Relaxed structures: Y6MoO12

In Y6MoO12, one Y atom in 12 was replaced by Ti, La or Hf. All runs used one cell of 38 atoms, in which the atoms and the lattice relaxed.

La substituting for Y in Y6MoO12 (R-3), 1 in 12, relaxed in HSE06:
38
Lattice="-4.9021 -2.8467 6.2562 0.0001 5.6271 6.2263 -4.8753 2.8311 -6.2423" pbc="T T T"
O -3.622 1.185 -2.502
O -6.913 2.575 -2.503
O -4.077 4.72 -2.482
O -5.623 1.004 -0.659
O -2.832 3.085 -0.649
O -6.131 4.457 -0.649
Y -3.401 1.028 -0.221
Y -7.141 2.513 -0.236
Y -4.052 4.939 -0.214
Mo -0.015 0.001 0.006
O -1.126 1.238 1.018
O -5.433 6.914 1.029
O -8.305 0.278 1.141
O -6.484 2.441 2.049
O -3.852 1.594 2.06
O -4.363 4.318 2.053
Y -4.041 -0.7 2.924
Y -8.286 3.816 2.903
Y -2.277 5.243 2.93
Mo -4.884 2.785 3.083
Y -1.42 1.797 3.323
Y -5.703 6.317 3.291
Y -7.489 0.321 3.372
O -6.011 4.059 4.039
O -5.416 1.316 4.194
O -3.312 3.128 4.152
O -4.346 -1.325 5.238
O -8.751 4.392 5.206
O -1.608 5.308 5.197
La -6.368 4.588 6.415
Y -5.72 0.614 6.484
Y -2.6 3.172 6.453
O -3.639 1.185 6.874
O -6.961 2.441 6.933
O -4.039 4.737 6.9
O -5.656 0.881 8.748
O -2.864 3.064 8.731
O -6.116 4.38 8.817

La substituting for Y in Y6MoO12 (R-3), 1 in 12, relaxed in PBEsol:
38
Lattice="-4.8826 -2.8334 6.2305 0.0035 5.6006 6.2033 -4.8593 2.8159 -6.2202" pbc="T T T"
O -3.61 1.191 -2.496
O -6.881 2.552 -2.494
O -4.074 4.693 -2.478
O -5.594 0.996 -0.655
O -2.827 3.079 -0.646
O -6.111 4.422 -0.644
Y -3.385 1.021 -0.225
Y -7.129 2.487 -0.238
Y -4.039 4.927 -0.221
Mo -0.016 0.002 0.005
O -1.134 1.237 1.024
O -5.405 6.861 1.029
O -8.249 0.293 1.133
O -3.812 1.573 2.044
O -6.474 2.418 2.035
O -4.343 4.319 2.04
Y -4.028 -0.68 2.909
Y -8.255 3.794 2.886
Y -2.277 5.214 2.914
Mo -4.866 2.773 3.071
Y -1.427 1.793 3.317
Y -5.681 6.279 3.281
Y -7.452 0.325 3.357
O -6 4.047 4.029
O -3.278 3.119 4.145
O -5.392 1.282 4.182
O -4.332 -1.295 5.206
O -8.7 4.356 5.172
O -1.616 5.274 5.169
Y -2.582 3.159 6.433
La -6.345 4.566 6.394
Y -5.697 0.602 6.458
O -3.624 1.188 6.846
O -6.927 2.425 6.903
O -4.029 4.713 6.872
O -5.626 0.879 8.713
O -2.855 3.057 8.698
O -6.091 4.346 8.782

La substituting for Y in Y6MoO12 (R-3), 1 in 12, relaxed in r2SCAN:
38
Lattice="-4.9145 -2.8518 6.2655 0.0037 5.6371 6.2383 -4.8918 2.8344 -6.2556" pbc="T T T"
O -3.636 1.193 -2.513
O -6.93 2.573 -2.51
O -4.096 4.724 -2.493
O -5.634 1.006 -0.659
O -2.843 3.094 -0.651
O -6.149 4.456 -0.647
Y -3.41 1.031 -0.222
Y -7.17 2.506 -0.234
Y -4.067 4.953 -0.218
Mo -0.017 0.002 0.005
O -1.137 1.24 1.025
O -5.438 6.914 1.031
O -8.315 0.295 1.135
O -6.508 2.434 2.049
O -3.842 1.592 2.06
O -4.376 4.337 2.053
Y -4.054 -0.692 2.932
Y -8.315 3.823 2.906
Y -2.287 5.249 2.936
Mo -4.898 2.791 3.087
Y -1.431 1.8 3.33
Y -5.717 6.325 3.294
Y -7.507 0.325 3.37
O -6.034 4.066 4.046
O -5.424 1.299 4.201
O -3.31 3.14 4.164
O -4.363 -1.311 5.241
O -8.768 4.393 5.202
O -1.618 5.311 5.203
La -6.38 4.593 6.427
Y -5.733 0.611 6.489
Y -2.602 3.179 6.464
O -3.65 1.192 6.883
O -6.976 2.444 6.941
O -4.046 4.745 6.913
O -2.87 3.072 8.749
O -5.668 0.884 8.763
O -6.127 4.379 8.837

La substituting for Y in Y6MoO12 (R-3), 1 in 12, relaxed in r2SCAN+D3(BJ):
38
Lattice="-4.9008 -2.8433 6.2463 0.0051 5.6199 6.2201 -4.8796 2.8251 -6.2379" pbc="T T T"
O -3.627 1.192 -2.508
O -6.911 2.562 -2.503
O -4.088 4.708 -2.487
O -5.616 1.003 -0.657
O -2.836 3.087 -0.649
O -6.133 4.439 -0.644
Y -3.399 1.029 -0.222
Y -7.154 2.493 -0.233
Y -4.058 4.941 -0.218
Mo -0.017 0.002 0.004
O -1.138 1.234 1.023
O -5.417 6.888 1.028
O -8.288 0.302 1.128
O -6.491 2.419 2.042
O -4.368 4.328 2.046
O -3.823 1.588 2.054
Y -4.044 -0.685 2.925
Y -8.292 3.811 2.896
Y -2.282 5.23 2.928
Mo -4.884 2.783 3.078
Y -1.43 1.794 3.32
Y -5.7 6.303 3.284
Y -7.485 0.326 3.358
O -6.023 4.05 4.034
O -5.404 1.288 4.188
O -3.3 3.135 4.154
O -4.355 -1.301 5.223
O -8.74 4.38 5.182
O -1.615 5.289 5.187
Y -2.593 3.17 6.445
La -6.362 4.578 6.409
Y -5.716 0.606 6.468
O -3.639 1.19 6.861
O -6.956 2.434 6.919
O -4.036 4.731 6.892
O -5.65 0.881 8.737
O -2.862 3.064 8.724
O -6.109 4.361 8.812

Hf substituting for Y in Y6MoO12 (R-3), 1 in 12, spin-polarized, relaxed in HSE06:
38
Lattice="-4.8466 -2.7523 6.1417 -0.0092 5.6002 6.1777 -4.8857 2.7855 -6.1573" pbc="T T T"
O -4.13 4.661 -2.493
O -3.639 1.211 -2.447
O -6.902 2.511 -2.441
O -5.69 0.838 -0.599
O -2.881 3.098 -0.602
O -6.118 4.422 -0.61
Y -3.385 1.02 -0.186
Y -7.154 2.433 -0.182
Y -4.053 4.977 -0.218
O -7.928 0.312 0.964
O -1.157 1.269 1.016
O -5.36 6.858 1.039
O -3.849 1.572 2.056
O -6.466 2.588 2.091
O -4.354 4.355 2.076
Y -4.035 -0.641 2.875
Y -8.347 3.868 2.87
Y -2.318 5.234 2.921
Mo -4.877 2.821 3.116
Y -7.467 0.418 3.252
Y -1.448 1.777 3.256
Y -5.71 6.249 3.314
O -5.405 1.268 4.1
O -3.256 3.1 4.087
O -5.837 4.007 4.27
O -4.339 -1.227 5.116
O -8.502 4.381 5.13
O -1.698 5.238 5.157
Mo -9.731 5.614 6.146
Y -2.591 3.188 6.329
Y -5.691 0.685 6.354
Hf -6.332 4.631 6.424
O -6.844 2.677 6.738
O -4.238 4.634 6.75
O -3.623 1.209 6.757
O -6.13 4.472 8.536
O -5.651 1.006 8.608
O -2.824 3.119 8.59

Hf substituting for Y in Y6MoO12 (R-3), 1 in 12, spin-polarized, relaxed in PBEsol:
38
Lattice="-4.8252 -2.7471 6.1217 -0.0093 5.5807 6.1535 -4.8603 2.7781 -6.1351" pbc="T T T"
O -4.115 4.65 -2.475
O -3.619 1.214 -2.438
O -6.861 2.497 -2.435
O -5.656 0.84 -0.593
O -2.875 3.089 -0.597
O -6.091 4.396 -0.607
Y -3.371 1.011 -0.191
Y -7.127 2.424 -0.186
Y -4.033 4.967 -0.216
O -7.897 0.316 0.969
O -1.151 1.262 1.019
O -5.342 6.809 1.033
O -3.804 1.557 2.042
O -6.457 2.563 2.075
O -4.332 4.361 2.057
Y -4.02 -0.631 2.863
Y -8.297 3.849 2.858
Y -2.31 5.215 2.897
Mo -4.852 2.809 3.101
Y -7.426 0.419 3.249
Y -1.45 1.775 3.253
Y -5.683 6.216 3.304
O -5.38 1.235 4.088
O -3.224 3.101 4.083
O -5.828 4.005 4.261
O -4.318 -1.203 5.097
O -8.438 4.368 5.12
O -1.69 5.22 5.129
Mo -9.684 5.596 6.129
Y -5.663 0.671 6.331
Y -2.571 3.179 6.315
Hf -6.31 4.612 6.395
O -3.604 1.216 6.733
O -6.8 2.652 6.707
O -4.22 4.614 6.722
O -6.11 4.446 8.501
O -5.618 0.996 8.576
O -2.823 3.111 8.564

Hf substituting for Y in Y6MoO12 (R-3), 1 in 12, spin-polarized, relaxed in r2SCAN:
38
Lattice="-4.8576 -2.7614 6.152 -0.0067 5.6143 6.1882 -4.8966 2.7917 -6.1689" pbc="T T T"
O -3.648 1.217 -2.454
O -4.142 4.671 -2.499
O -6.912 2.514 -2.448
O -5.7 0.838 -0.597
O -2.891 3.107 -0.599
O -6.13 4.426 -0.609
Y -3.394 1.022 -0.187
Y -7.17 2.436 -0.183
Y -4.062 4.993 -0.216
O -7.941 0.305 0.965
O -1.164 1.27 1.02
O -5.374 6.855 1.038
O -3.843 1.572 2.057
O -6.491 2.584 2.089
O -4.364 4.375 2.073
Y -4.045 -0.641 2.886
Y -8.361 3.874 2.874
Y -2.321 5.248 2.922
Mo -4.886 2.827 3.12
Y -7.483 0.419 3.255
Y -1.454 1.782 3.262
Y -5.72 6.258 3.317
O -5.414 1.255 4.106
O -3.256 3.115 4.099
O -5.862 4.02 4.282
O -4.349 -1.213 5.13
O -8.519 4.392 5.133
O -1.703 5.25 5.163
Mo -9.749 5.625 6.156
Y -2.591 3.197 6.343
Y -5.7 0.681 6.36
Hf -6.336 4.639 6.436
O -6.85 2.684 6.74
O -3.63 1.218 6.766
O -4.247 4.642 6.76
O -6.141 4.477 8.549
O -5.661 1.007 8.621
O -2.834 3.127 8.61

Hf substituting for Y in Y6MoO12 (R-3), 1 in 12, spin-polarized, relaxed in r2SCAN+D3(BJ):
38
Lattice="-4.8426 -2.7549 6.1365 -0.0096 5.6013 6.1703 -4.8781 2.7866 -6.15" pbc="T T T"
O -4.128 4.663 -2.487
O -3.635 1.216 -2.446
O -6.886 2.509 -2.443
O -5.682 0.837 -0.594
O -2.885 3.099 -0.594
O -6.111 4.415 -0.606
Y -3.384 1.017 -0.187
Y -7.147 2.433 -0.182
Y -4.049 4.983 -0.212
O -7.92 0.315 0.971
O -1.161 1.265 1.019
O -5.355 6.835 1.035
O -3.824 1.569 2.05
O -6.472 2.573 2.082
O -4.353 4.368 2.066
Y -4.035 -0.638 2.876
Y -8.326 3.866 2.872
Y -2.313 5.235 2.913
Mo -4.871 2.82 3.109
Y -7.458 0.419 3.252
Y -1.453 1.779 3.255
Y -5.703 6.244 3.307
O -5.395 1.25 4.096
O -3.245 3.113 4.089
O -5.85 4.011 4.267
O -4.338 -1.208 5.114
O -8.469 4.387 5.132
O -1.698 5.235 5.146
Mo -9.717 5.616 6.146
Y -5.682 0.679 6.346
Y -2.586 3.192 6.326
Hf -6.329 4.629 6.413
O -3.618 1.218 6.749
O -6.824 2.672 6.722
O -4.238 4.631 6.74
O -6.129 4.467 8.525
O -5.64 1.006 8.602
O -2.832 3.121 8.587
